Relaxed structures from a DFT study of tmeda adsorbed on Si-terminated CoSi2(111) precovered with 2.7 Co per nm²

They can include metastable forms and reference structures, such as a clean host or a free molecule. Learned potentials proposed many of the starting structures, and made any amorphous part.

A slab (C6Co39H16N2Si72), relaxed in rev-vdW-DF2 with the first 54 atoms held:
135
Lattice="11.3475 0 0 -5.6737 9.8272 0 0 0 27.5" pbc="T T F"
Si 0 2.184 6
Si 3.783 2.184 6
Si 7.565 2.184 6
Si -1.891 5.46 6
Si 1.891 5.46 6
Si 5.674 5.46 6
Si -3.782 8.735 6
Si 0 8.735 6
Si 3.783 8.735 6
Co 1.891 1.092 6.772
Co 5.674 1.092 6.772
Co 9.456 1.092 6.772
Co 0 4.368 6.772
Co 3.783 4.368 6.772
Co 7.565 4.368 6.772
Co -1.891 7.643 6.772
Co 1.891 7.643 6.772
Co 5.674 7.643 6.772
Si 0 0 7.544
Si 3.783 0 7.544
Si 7.565 0 7.544
Si -1.891 3.276 7.544
Si 1.891 3.276 7.544
Si 5.674 3.276 7.544
Si -3.783 6.552 7.544
Si 0 6.552 7.544
Si 3.783 6.552 7.544
Si 1.891 1.092 9.088
Si 5.674 1.092 9.088
Si 9.456 1.092 9.088
Si 0 4.368 9.088
Si 3.783 4.368 9.088
Si 7.565 4.368 9.088
Si -1.891 7.643 9.088
Si 1.891 7.643 9.088
Si 5.674 7.643 9.088
Co 0 0 9.861
Co 3.783 0 9.861
Co 7.565 0 9.861
Co -1.891 3.276 9.861
Co 1.891 3.276 9.861
Co 5.674 3.276 9.861
Co -3.783 6.552 9.861
Co 0 6.552 9.861
Co 3.783 6.552 9.861
Si 0 2.184 10.633
Si 3.783 2.184 10.633
Si 7.565 2.184 10.633
Si -1.891 5.46 10.633
Si 1.891 5.46 10.633
Si 5.674 5.46 10.633
Si -3.782 8.735 10.633
Si 0 8.735 10.633
Si 3.783 8.735 10.633
Si -1.867 3.263 12.201
Si 1.912 3.262 12.186
Si 5.707 3.259 12.186
Si -3.753 6.529 12.185
Si 0.016 6.535 12.185
Si 3.805 6.536 12.193
Si -5.649 9.816 12.187
Si -1.868 9.815 12.168
Si 1.913 9.82 12.185
Co 3.807 2.169 12.939
Co 1.896 5.445 12.938
Co 5.704 5.44 12.935
Co -3.753 8.721 12.938
Co 0.015 8.725 12.932
Co 3.797 8.738 12.935
Co 0.023 2.172 12.958
Co 7.588 2.169 12.963
Co -1.867 5.447 12.963
Si 1.904 1.086 13.723
Si 5.704 1.09 13.734
Si 9.478 1.088 13.745
Si 0.011 4.353 13.747
Si 3.795 4.368 13.71
Si 7.587 4.355 13.746
Si -1.878 7.617 13.739
Si 1.92 7.626 13.72
Si 5.681 7.631 13.701
Si 0.01 8.725 15.137
Si 3.821 2.156 15.18
Si 5.699 5.444 15.25
Si -3.749 8.725 15.178
Si 3.798 8.72 15.247
Si 0.055 2.163 15.274
Si 7.563 2.157 15.284
Si 1.91 5.449 15.252
Si -1.876 5.477 15.286
Co 1.956 1.064 16.032
Co 3.796 4.353 16.009
Co 1.922 7.625 16.036
Co 5.695 7.631 15.995
Co 5.68 1.071 16.068
Co 9.484 1.083 16.069
Co 0.018 4.353 16.074
Co 7.589 4.354 16.073
Co -1.881 7.648 16.074
Si 3.814 6.533 16.623
Si -1.875 3.265 16.699
Si -5.665 9.82 16.704
Si 7.642 0.003 16.822
Si 1.882 3.294 16.788
Si 5.701 3.305 16.762
Si 0.032 6.488 16.817
Si 7.555 6.505 16.807
Si 3.786 0.003 17.065
Co 0.061 8.7 17.317
Co 3.783 2.25 17.49
Co -3.816 8.698 17.493
H 1.514 1.198 19.216
H 5.231 9.543 19.424
H 5.919 1.422 19.495
H 5.507 7.784 19.461
N -4.076 8.958 19.545
H 4.037 0.027 19.637
N 3.913 2.103 19.587
H 5.732 3.19 19.643
H 3.565 4.173 19.8
C 5.838 8.746 19.874
C 1.942 0.528 19.977
C 5.341 2.222 19.978
H 2.107 3.17 19.954
H -3.699 6.949 20.041
H -2.244 7.956 19.991
C 3.439 0.8 20.143
C 3.173 3.231 20.205
C -3.297 7.94 20.292
H 1.428 0.719 20.94
H 5.697 8.757 20.973
H 5.441 2.145 21.079
H 3.705 0.772 21.219
H 3.299 3.216 21.306
H -3.386 8.104 21.384

A slab (C6Co39H16N2Si72), relaxed in rev-vdW-DF2 with the first 54 atoms held:
135
Lattice="11.3475 0 0 -5.6737 9.8272 0 0 0 27.5" pbc="T T F"
Si 0 2.184 6
Si 3.783 2.184 6
Si 7.565 2.184 6
Si -1.891 5.46 6
Si 1.891 5.46 6
Si 5.674 5.46 6
Si -3.782 8.735 6
Si 0 8.735 6
Si 3.783 8.735 6
Co 1.891 1.092 6.772
Co 5.674 1.092 6.772
Co 9.456 1.092 6.772
Co 0 4.368 6.772
Co 3.783 4.368 6.772
Co 7.565 4.368 6.772
Co -1.891 7.643 6.772
Co 1.891 7.643 6.772
Co 5.674 7.643 6.772
Si 0 0 7.544
Si 3.783 0 7.544
Si 7.565 0 7.544
Si -1.891 3.276 7.544
Si 1.891 3.276 7.544
Si 5.674 3.276 7.544
Si -3.783 6.552 7.544
Si 0 6.552 7.544
Si 3.783 6.552 7.544
Si 1.891 1.092 9.088
Si 5.674 1.092 9.088
Si 9.456 1.092 9.088
Si 0 4.368 9.088
Si 3.783 4.368 9.088
Si 7.565 4.368 9.088
Si -1.891 7.643 9.088
Si 1.891 7.643 9.088
Si 5.674 7.643 9.088
Co 0 0 9.861
Co 3.783 0 9.861
Co 7.565 0 9.861
Co -1.891 3.276 9.861
Co 1.891 3.276 9.861
Co 5.674 3.276 9.861
Co -3.783 6.552 9.861
Co 0 6.552 9.861
Co 3.783 6.552 9.861
Si 0 2.184 10.633
Si 3.783 2.184 10.633
Si 7.565 2.184 10.633
Si -1.891 5.46 10.633
Si 1.891 5.46 10.633
Si 5.674 5.46 10.633
Si -3.782 8.735 10.633
Si 0 8.735 10.633
Si 3.783 8.735 10.633
Si -1.862 3.266 12.202
Si 1.912 3.26 12.184
Si 5.705 3.264 12.186
Si -3.747 6.534 12.185
Si 0.022 6.532 12.185
Si 3.81 6.538 12.192
Si -5.644 9.821 12.184
Si -1.864 9.815 12.167
Si 1.917 9.819 12.188
Co 3.803 2.168 12.936
Co 1.903 5.44 12.934
Co 5.713 5.448 12.94
Co -3.753 8.725 12.933
Co 0.016 8.721 12.934
Co 3.813 8.74 12.937
Co 0.024 2.173 12.966
Co 7.591 2.175 12.954
Co -1.867 5.45 12.966
Si 1.902 1.093 13.735
Si 5.701 1.088 13.714
Si 9.473 1.091 13.743
Si 3.804 4.368 13.707
Si 7.59 4.355 13.744
Si -1.863 7.619 13.741
Si 1.919 7.631 13.702
Si 5.68 7.627 13.721
Si 0.017 4.357 13.756
Si -3.751 8.725 15.135
Si 3.787 2.163 15.18
Si 1.914 5.446 15.249
Si 0.008 8.729 15.177
Si 3.815 8.721 15.248
Si 0.056 2.16 15.284
Si 7.561 2.168 15.274
Si -1.855 5.485 15.291
Si 5.703 5.45 15.258
Co 5.658 1.072 16.016
Co 3.814 4.352 16.002
Co 1.913 7.634 15.995
Co 5.687 7.626 16.039
Co 1.94 1.067 16.066
Co 9.483 1.088 16.066
Co 0.028 4.357 16.087
Co 7.6 4.359 16.071
Co -1.859 7.658 16.078
Si 3.79 6.533 16.624
Si -1.866 3.268 16.696
Si 1.937 9.821 16.699
Si 11.311 0.003 16.82
Si 1.915 3.29 16.761
Si 5.729 3.302 16.788
Si 0.046 6.518 16.814
Si 7.572 6.488 16.823
Si 3.823 0.007 17.085
Co -3.806 8.701 17.312
Co 3.851 2.238 17.504
Co 0.081 8.726 17.49
H 6.373 1.307 18.941
H 1.597 2.033 19.449
H 2.731 4.074 19.482
N 0.226 9.149 19.53
H 2.352 9.053 19.458
N 3.706 2.19 19.598
H 1.535 7.482 19.632
H 2.423 0.486 19.661
H 4.494 4.165 19.694
C 5.996 0.801 19.842
C 1.518 8.533 19.947
C 2.423 1.538 19.975
C 3.589 3.625 19.996
H -0.807 7.396 20.046
H -1.83 8.837 19.964
C -0.849 8.467 20.282
C 4.827 1.594 20.433
H 6.774 0.896 20.623
H 5.338 2.455 20.89
H 1.634 8.602 21.047
H 2.266 1.607 21.069
H 3.447 3.706 21.092
H 4.365 1.043 21.269
H -0.725 8.603 21.374
